Relaxed structures: Pnma Mg2SiO4(100) on P42/mnm SnO2(101)

1 cell of Mg2SiO4(100) on 1 of SnO2(101), with [001] along [010]; the film is strained by +0.3% and −3.5% in the plane and +1.4% along its normal. The learned potential PET-MAD placed the film on the substrate, for up to three pairs of terminations. DFT then relaxed up to 6 Å on each side of the interface, with the rest of the substrate held and the rest of the film rigid, and the same atoms of each slab alone.

The interface (16 Mg, 60 O, 8 Si and 14 Sn atoms), relaxed in r2SCAN+rVV10:
98
Lattice="4.7519 0 0 0 5.7317 0 0 0 51.2" pbc="T T F"
O 0.876 0.989 6.508
O 1.494 3.851 6.506
Sn 2.195 2.227 7.38
Sn 0.182 5.092 7.38
O 3.286 0.513 8.078
O 3.84 3.379 8.081
O 1.455 2.027 9.261
O 0.92 4.892 9.262
Sn 2.407 0.357 9.987
Sn 4.72 3.222 9.988
O 3.825 1.568 10.808
O 3.3 4.433 10.806
O 1.452 0.232 11.835
O 0.923 3.098 11.835
Sn 0 1.436 12.647
Sn 2.376 4.302 12.647
O 3.3 2.64 13.46
O 3.828 5.506 13.46
O 0.923 1.306 14.492
O 1.452 4.172 14.492
Sn 2.376 2.51 15.304
Sn 0 5.376 15.304
O 3.3 0.848 16.116
O 3.828 3.714 16.116
O 1.452 2.38 17.149
O 0.923 5.246 17.149
Sn 2.376 0.718 17.961
Sn 0 3.584 17.961
O 3.828 1.922 18.774
O 3.3 4.788 18.774
O 1.476 0.599 19.813
O 0.915 3.472 19.817
Sn 0.014 1.798 20.603
Sn 2.374 4.657 20.631
O 3.888 0.095 21.333
O 3.272 2.965 21.395
O 0.885 1.689 22.485
O 1.524 4.558 22.552
Sn 4.715 5.704 23.197
Sn 2.48 2.752 23.282
O 3.203 1.014 23.98
O 3.831 4.119 24.034
O 1.552 3.174 25.127
Mg 2.469 5.05 25.111
O 1.057 0.585 25.59
Si 1.818 1.947 26.186
O 3.369 1.936 26.564
O 3.166 4.854 26.903
Mg 4.525 0.56 27.273
Mg 4.354 3.368 27.471
O 1.054 2.099 27.661
O 0.811 4.885 28.305
Si 2.421 4.907 28.376
O 3.136 0.451 29.082
O 3.134 3.63 29.109
Mg 2.063 2.037 29.631
Mg 4.453 4.922 30.206
O 0.762 0.781 30.814
O 0.764 3.318 30.81
Si 0.024 2.05 31.528
O 3.164 2.05 31.545
O 3.401 4.915 31.948
Mg 2.06 0.617 32.489
Mg 2.061 3.482 32.492
O 0.719 2.05 33.033
O 0.956 4.916 33.435
Si 4.097 4.916 33.452
O 3.358 0.452 34.169
O 3.357 3.647 34.168
Mg 4.419 2.05 34.794
Mg 2.044 4.916 35.312
O 0.983 0.781 35.939
O 0.98 3.319 35.938
Si 1.72 2.051 36.654
O 3.332 2.051 36.672
O 3.095 4.916 37.074
Mg 4.436 0.618 37.616
Mg 4.436 3.482 37.618
O 1.026 2.05 38.159
O 0.788 4.916 38.562
Si 2.4 4.916 38.579
O 3.139 0.452 39.296
O 3.139 3.648 39.294
Mg 2.087 2.05 39.919
Mg 4.426 4.915 40.47
O 0.763 0.77 41.039
O 0.764 3.328 41.036
Si 0.037 2.05 41.727
O 3.183 2.051 41.818
O 3.367 4.915 42.251
Mg 2.042 0.58 42.77
Mg 2.041 3.521 42.769
O 0.776 2.05 43.23
O 0.892 4.916 43.649
Si 4.053 4.916 43.778
O 3.379 0.496 44.458
O 3.378 3.606 44.46
Mg 4.344 2.052 44.7

The strained slab of Pnma Mg2SiO4(100) alone (16 Mg, 32 O and 8 Si atoms), relaxed in r2SCAN+rVV10:
56
Lattice="4.7519 0 0 0 5.7317 0 0 0 33.6" pbc="T T F"
Mg 2.005 4.947 7.156
O 1.042 0.771 7.386
O 1.042 3.392 7.386
Si 1.716 2.081 8.071
O 3.309 2.081 8.193
O 3.196 4.947 8.614
Mg 4.459 0.686 9.077
Mg 4.46 3.476 9.077
O 1.028 2.081 9.596
O 0.851 4.947 10.028
Si 2.457 4.947 10.119
O 3.184 0.496 10.805
O 3.185 3.666 10.805
Mg 2.095 2.081 11.386
Mg 4.504 4.946 11.937
O 0.806 0.812 12.559
O 0.808 3.349 12.556
Si 0.067 2.081 13.274
O 3.208 2.081 13.291
O 3.445 4.946 13.693
Mg 2.103 0.648 14.234
Mg 2.104 3.513 14.237
O 0.762 2.081 14.778
O 1 4.947 15.181
Si 4.14 4.947 15.198
O 3.401 0.483 15.915
O 3.4 3.678 15.914
Mg 4.462 2.081 16.54
Mg 2.087 4.947 17.058
O 1.026 0.812 17.685
O 1.024 3.35 17.683
Si 1.764 2.082 18.4
O 3.375 2.082 18.417
O 3.138 4.947 18.82
Mg 4.479 0.649 19.362
Mg 4.479 3.513 19.364
O 1.069 2.081 19.905
O 0.832 4.947 20.307
Si 2.443 4.947 20.324
O 3.183 0.483 21.041
O 3.183 3.679 21.04
Mg 2.13 2.081 21.665
Mg 4.47 4.946 22.215
O 0.806 0.8 22.785
O 0.807 3.359 22.781
Si 0.08 2.081 23.472
O 3.227 2.082 23.563
O 3.41 4.946 23.996
Mg 2.086 0.611 24.515
Mg 2.084 3.552 24.515
O 0.82 2.081 24.976
O 0.935 4.947 25.395
Si 4.096 4.947 25.524
O 3.422 0.527 26.204
O 3.421 3.636 26.206
Mg 4.387 2.083 26.445
